Relaxed structures from a DFT study of WO2Cl2 adsorbed on α-cristobalite SiO2(101) with 4.9 single silanols per nm²

They can include metastable forms and reference structures, such as a clean host or a free molecule. Learned potentials proposed many of the starting structures, and made any amorphous part.

A slab (Cl2H16O66Si32W), relaxed in r2SCAN+rVV10 with the first 40 atoms held:
117
Lattice="12.8567 0 0 -2.0524 12.6918 0 0 0 29" pbc="T T F"
H 7.08 2.814 5
H 3.353 5.987 5
H -0.375 9.16 5
H 8.755 12.333 5
H 1.73 0.184 5.474
H 10.859 3.357 5.474
H 7.132 6.53 5.474
H 3.405 9.703 5.474
O 5.86 1.102 6.332
O 2.133 4.275 6.332
O 11.262 7.448 6.332
O 7.535 10.621 6.332
Si 6.589 2.542 6.355
Si 2.862 5.715 6.355
Si -0.866 8.888 6.355
Si 8.264 12.061 6.355
Si 2.254 0.294 6.843
O 9.267 0.518 6.773
Si 11.383 3.467 6.843
O 5.539 3.691 6.773
Si 7.656 6.64 6.843
O 1.812 6.864 6.773
Si 3.929 9.813 6.843
O 10.941 10.037 6.773
O 0 2.816 6.898
O 9.129 5.989 6.898
O 5.402 9.162 6.898
O 1.675 12.335 6.898
Si 5.232 0.017 7.345
O 2.383 1.84 7.29
Si 1.505 3.19 7.345
O 11.512 5.013 7.29
Si 10.634 6.363 7.345
O 7.785 8.186 7.29
Si 6.907 9.536 7.345
O 4.058 11.358 7.29
O 7.806 2.577 7.414
O 4.078 5.75 7.414
O 0.351 8.923 7.414
O 9.48 12.096 7.414
Si 9.108 1.72 7.851
O 10.407 2.678 7.862
Si 5.378 4.89 7.85
O 6.677 5.85 7.864
Si 1.651 8.065 7.851
O 2.954 9.02 7.865
Si 10.776 11.237 7.853
O -0.775 12.188 7.864
O 5.257 0.641 8.832
O 1.528 3.836 8.823
O 10.669 7.017 8.816
O 6.897 10.177 8.825
O 5.192 4.3 9.344
O 1.478 7.478 9.348
O 10.543 10.666 9.345
O 8.939 1.151 9.351
O 9.179 5.381 10.218
Si 4.597 0.427 10.287
O 0.108 2.168 10.259
Si 0.872 3.595 10.272
Si 9.985 6.784 10.252
O 5.472 8.577 10.344
Si 6.26 9.998 10.293
O 1.711 11.731 10.283
O 3.599 1.661 10.596
O -0.151 4.8 10.607
O 8.977 8.002 10.573
O 5.257 11.209 10.634
Si 9.424 1.395 10.879
Si 5.68 4.52 10.872
Si 1.929 7.712 10.885
Si 11.059 10.858 10.869
O -0.331 10.216 11.029
O 10.887 0.77 11.138
O 7.153 3.922 11.122
O 9.56 2.97 11.216
O 5.793 6.099 11.204
O 3.406 7.112 11.167
O 2.049 9.278 11.242
O -1.659 12.42 11.254
O 5.747 0.44 11.421
Si 12.439 1.119 11.387
O 2.039 3.638 11.393
Si 8.697 4.324 11.355
O 11.139 6.785 11.386
Si 4.957 7.457 11.382
O 7.455 10.013 11.378
Si 1.19 10.642 11.364
Si -0.393 5.928 11.746
Si 8.744 9.111 11.733
O 8.353 0.669 11.835
Si 3.358 2.77 11.751
O 4.631 3.767 11.844
O 0.876 6.931 11.831
Si 5.057 12.332 11.802
O 10.036 10.074 11.852
O 8.912 5.009 12.819
O 1.365 11.296 12.839
O -0.184 1.783 12.855
O 5.234 8.017 12.922
H 6.172 8.204 13.115
O 8.329 8.355 13.118
H 0.721 1.738 13.194
O 3.001 2.055 13.168
H 9.808 4.948 13.179
O -0.746 5.225 13.17
H 8.714 7.489 13.293
O 4.968 11.679 13.27
H 3.464 1.242 13.395
H -0.316 4.391 13.385
H 1.804 10.733 13.495
H 4.288 11.02 13.458
O 3.169 9.547 14.106
Cl 3.248 6.202 14.295
W 3.894 8.257 14.987
Cl 5.984 8.759 15.681
O 3.09 8.3 16.473

A slab (Cl2H16O66Si32W), relaxed in r2SCAN+rVV10 with the first 40 atoms held:
117
Lattice="12.8567 0 0 -2.0524 12.6918 0 0 0 29" pbc="T T F"
H 7.08 2.814 5
H 3.353 5.987 5
H -0.375 9.16 5
H 8.755 12.333 5
H 1.73 0.184 5.474
H 10.859 3.357 5.474
H 7.132 6.53 5.474
H 3.405 9.703 5.474
O 5.86 1.102 6.332
O 2.133 4.275 6.332
O 11.262 7.448 6.332
O 7.535 10.621 6.332
Si 6.589 2.542 6.355
Si 2.862 5.715 6.355
Si -0.866 8.888 6.355
Si 8.264 12.061 6.355
Si 2.254 0.294 6.843
O 9.267 0.518 6.773
Si 11.383 3.467 6.843
O 5.539 3.691 6.773
Si 7.656 6.64 6.843
O 1.812 6.864 6.773
Si 3.929 9.813 6.843
O 10.941 10.037 6.773
O 0 2.816 6.898
O 9.129 5.989 6.898
O 5.402 9.162 6.898
O 1.675 12.335 6.898
Si 5.232 0.017 7.345
O 2.383 1.84 7.29
Si 1.505 3.19 7.345
O 11.512 5.013 7.29
Si 10.634 6.363 7.345
O 7.785 8.186 7.29
Si 6.907 9.536 7.345
O 4.058 11.358 7.29
O 7.806 2.577 7.414
O 4.078 5.75 7.414
O 0.351 8.923 7.414
O 9.48 12.096 7.414
Si 1.645 8.062 7.849
Si 10.784 11.24 7.848
Si 9.106 1.72 7.857
O 10.409 2.675 7.863
Si 5.377 4.892 7.855
O 6.679 5.848 7.863
O 2.954 9.012 7.866
O -0.774 12.196 7.864
O 5.261 0.661 8.821
O 1.534 3.833 8.822
O 10.664 7.016 8.819
O 6.907 10.142 8.846
O 1.387 7.476 9.328
O 10.613 10.661 9.347
O 8.931 1.164 9.366
O 5.19 4.318 9.353
O 0.115 2.136 10.228
O 9.236 5.307 10.198
O 1.835 11.638 10.245
Si 4.619 0.391 10.272
Si 0.88 3.563 10.265
Si 10.013 6.724 10.257
Si 6.286 9.92 10.318
O 5.505 8.509 10.374
O 3.57 1.569 10.62
O -0.157 4.749 10.617
O 8.971 7.906 10.629
O 5.301 11.14 10.686
Si 1.935 7.635 10.842
Si 9.424 1.365 10.899
Si 5.672 4.511 10.889
O 3.396 6.965 10.937
Si -1.723 10.862 10.868
O 10.896 0.749 11.128
O 7.156 3.912 11.103
O -0.253 10.254 11.098
O 2.101 9.191 11.237
O 9.539 2.928 11.299
O 5.777 6.067 11.3
O -1.639 12.419 11.272
O 5.789 0.447 11.384
Si 12.446 1.11 11.375
O 2.045 3.586 11.385
Si 8.694 4.301 11.357
O 11.171 6.753 11.382
Si 4.879 7.411 11.399
O 7.495 9.935 11.406
Si 1.303 10.587 11.368
Si 8.82 9.079 11.722
Si 3.357 2.713 11.751
O 4.642 3.689 11.829
Si -0.373 5.882 11.755
O 0.906 6.865 11.829
O 10.096 10.047 11.809
Si 5.05 12.294 11.803
O 8.386 0.585 11.861
O -0.184 1.798 12.835
O 8.89 5.06 12.792
O 1.52 11.244 12.84
O 4.793 7.97 12.904
H 0.72 1.758 13.176
O 2.985 2.022 13.178
H 9.776 5.001 13.176
O -0.742 5.182 13.177
H 8.611 7.377 13.187
O 8.616 8.348 13.2
H 2.417 11.197 13.199
O 4.667 11.665 13.243
H 5.43 8.588 13.286
H 3.441 1.21 13.419
H -0.361 4.318 13.363
H 5.285 11.07 13.697
O 6.428 9.759 14.316
Cl 9.547 10.593 14.977
W 7.751 9.268 15.306
Cl 7.794 7.033 15.677
O 7.302 9.787 16.85

A slab (Cl2H16O66Si32W), relaxed in r2SCAN+rVV10 with the first 40 atoms held:
117
Lattice="12.8567 0 0 -2.0524 12.6918 0 0 0 29" pbc="T T F"
H 7.08 2.814 5
H 3.353 5.987 5
H -0.375 9.16 5
H 8.755 12.333 5
H 1.73 0.184 5.474
H 10.859 3.357 5.474
H 7.132 6.53 5.474
H 3.405 9.703 5.474
O 5.86 1.102 6.332
O 2.133 4.275 6.332
O 11.262 7.448 6.332
O 7.535 10.621 6.332
Si 6.589 2.542 6.355
Si 2.862 5.715 6.355
Si -0.866 8.888 6.355
Si 8.264 12.061 6.355
Si 2.254 0.294 6.843
O 9.267 0.518 6.773
Si 11.383 3.467 6.843
O 5.539 3.691 6.773
Si 7.656 6.64 6.843
O 1.812 6.864 6.773
Si 3.929 9.813 6.843
O 10.941 10.037 6.773
O 0 2.816 6.898
O 9.129 5.989 6.898
O 5.402 9.162 6.898
O 1.675 12.335 6.898
Si 5.232 0.017 7.345
O 2.383 1.84 7.29
Si 1.505 3.19 7.345
O 11.512 5.013 7.29
Si 10.634 6.363 7.345
O 7.785 8.186 7.29
Si 6.907 9.536 7.345
O 4.058 11.358 7.29
O 7.806 2.577 7.414
O 4.078 5.75 7.414
O 0.351 8.923 7.414
O 9.48 12.096 7.414
Si 9.108 1.721 7.849
Si 5.378 4.891 7.85
O 10.407 2.679 7.862
O 6.677 5.851 7.864
Si 1.651 8.063 7.852
O 2.953 9.02 7.864
Si 10.776 11.237 7.852
O -0.775 12.189 7.864
O 5.254 0.644 8.832
O 1.523 3.837 8.824
O 10.662 7.022 8.815
O 6.901 10.179 8.827
O 8.94 1.147 9.348
O 5.2 4.3 9.343
O 1.483 7.459 9.342
O 10.544 10.664 9.343
O 9.168 5.397 10.223
Si 4.579 0.448 10.282
O 0.091 2.191 10.271
Si 0.864 3.614 10.276
Si 9.975 6.799 10.25
O 5.444 8.597 10.328
Si 6.246 10.009 10.286
O 1.679 11.764 10.286
O 3.596 1.695 10.582
O -0.151 4.827 10.607
O 8.967 8.02 10.568
O 5.263 11.236 10.625
Si 9.424 1.405 10.873
Si 5.679 4.536 10.871
Si 1.926 7.725 10.878
Si 11.056 10.867 10.867
O -0.339 10.224 11.044
O 10.882 0.777 11.148
O 7.15 3.939 11.143
O 9.555 2.98 11.2
O 5.792 6.12 11.182
O 3.396 7.118 11.187
O 2.05 9.3 11.171
O -1.662 12.432 11.237
O 5.732 0.462 11.417
Si 12.435 1.128 11.391
O 2.03 3.654 11.4
Si 8.696 4.335 11.36
O 11.128 6.805 11.385
Si 4.946 7.471 11.37
O 7.425 10.013 11.394
Si 1.188 10.651 11.361
Si 3.354 2.792 11.748
Si -0.399 5.957 11.745
Si 8.732 9.124 11.73
O 8.35 0.679 11.832
O 4.625 3.792 11.843
O 0.866 6.962 11.833
O 10.014 10.099 11.846
Si 5.037 12.358 11.785
O 8.932 5.006 12.825
O 1.385 11.271 12.842
O -0.185 1.769 12.867
O 5.243 8.04 12.904
H 6.184 8.211 13.097
O 8.32 8.375 13.12
H 0.72 1.729 13.203
O 3.009 2.065 13.162
H 9.837 4.962 13.164
O -0.763 5.259 13.17
O 4.787 11.698 13.238
H 8.738 7.532 13.327
H 3.49 1.263 13.393
H -0.274 4.475 13.435
H 1.862 10.694 13.46
H 5.521 11.322 13.73
O 2.836 9.151 14.036
Cl 3.647 5.975 14.377
W 3.904 8.165 14.928
Cl 5.836 9.271 15.475
O 3.218 8.128 16.474

A slab (Cl2H16O66Si32W), relaxed in r2SCAN+rVV10 with the first 40 atoms held:
117
Lattice="12.8567 0 0 -2.0524 12.6918 0 0 0 29" pbc="T T F"
H 7.08 2.814 5
H 3.353 5.987 5
H -0.375 9.16 5
H 8.755 12.333 5
H 1.73 0.184 5.474
H 10.859 3.357 5.474
H 7.132 6.53 5.474
H 3.405 9.703 5.474
O 5.86 1.102 6.332
O 2.133 4.275 6.332
O 11.262 7.448 6.332
O 7.535 10.621 6.332
Si 6.589 2.542 6.355
Si 2.862 5.715 6.355
Si -0.866 8.888 6.355
Si 8.264 12.061 6.355
Si 2.254 0.294 6.843
O 9.267 0.518 6.773
Si 11.383 3.467 6.843
O 5.539 3.691 6.773
Si 7.656 6.64 6.843
O 1.812 6.864 6.773
Si 3.929 9.813 6.843
O 10.941 10.037 6.773
O 0 2.816 6.898
O 9.129 5.989 6.898
O 5.402 9.162 6.898
O 1.675 12.335 6.898
Si 5.232 0.017 7.345
O 2.383 1.84 7.29
Si 1.505 3.19 7.345
O 11.512 5.013 7.29
Si 10.634 6.363 7.345
O 7.785 8.186 7.29
Si 6.907 9.536 7.345
O 4.058 11.358 7.29
O 7.806 2.577 7.414
O 4.078 5.75 7.414
O 0.351 8.923 7.414
O 9.48 12.096 7.414
Si 9.107 1.72 7.851
O 10.408 2.676 7.863
Si 5.379 4.893 7.851
O 6.68 5.849 7.862
Si 1.649 8.065 7.852
O 2.954 9.018 7.864
Si 10.775 11.234 7.85
O -0.776 12.187 7.867
O 5.258 0.647 8.831
O 1.531 3.828 8.828
O 10.686 7.018 8.814
O 6.904 10.184 8.823
O 5.2 4.316 9.348
O 1.445 7.494 9.349
O 10.549 10.635 9.34
O 8.926 1.157 9.352
O 9.21 5.369 10.214
Si 10.011 6.774 10.249
Si 4.611 0.408 10.288
O 0.091 2.173 10.261
Si 0.88 3.586 10.28
O 5.494 8.55 10.311
Si 6.268 9.97 10.288
O 1.775 11.682 10.266
O 3.597 1.622 10.624
O -0.133 4.796 10.624
O 9.005 7.997 10.564
O 5.271 11.184 10.65
Si 9.424 1.387 10.877
Si 5.691 4.541 10.876
Si 1.948 7.699 10.877
Si 11.079 10.85 10.852
O -0.316 10.209 11.046
O 10.885 0.749 11.113
O 7.166 3.932 11.115
O 3.415 7.067 11.077
O 9.562 2.958 11.235
O 5.806 6.108 11.24
O -1.652 12.417 11.198
O 2.075 9.262 11.259
O 5.767 0.431 11.418
Si 12.433 1.104 11.369
O 2.043 3.597 11.405
Si 8.709 4.322 11.354
O 11.161 6.786 11.384
Si 4.944 7.467 11.392
O 7.479 10 11.365
Si 1.217 10.625 11.364
Si 8.757 9.093 11.724
O 8.371 0.645 11.845
Si 3.379 2.758 11.76
O 4.649 3.755 11.83
Si -0.372 5.933 11.754
O 0.9 6.925 11.841
Si 5.069 12.317 11.801
O 10.06 10.075 11.876
O 8.929 5.026 12.81
O 1.415 11.281 12.833
O -0.2 1.721 12.858
O 5.05 8.075 12.89
O 8.413 8.342 13.128
H 0.67 1.574 13.25
O 3.057 2.079 13.203
H 9.825 4.963 13.171
O -0.741 5.246 13.185
H 8.678 7.417 13.209
H 5.929 8.262 13.239
H 0.611 11.459 13.347
O 4.964 11.677 13.281
H -0.267 4.448 13.439
H 3.689 1.439 13.544
H 4.215 11.105 13.468
O -1.063 11.645 13.996
Cl 8.577 11.386 14.374
Cl 11.324 8.502 14.497
W 10.653 10.631 14.773
O 10.88 10.914 16.422
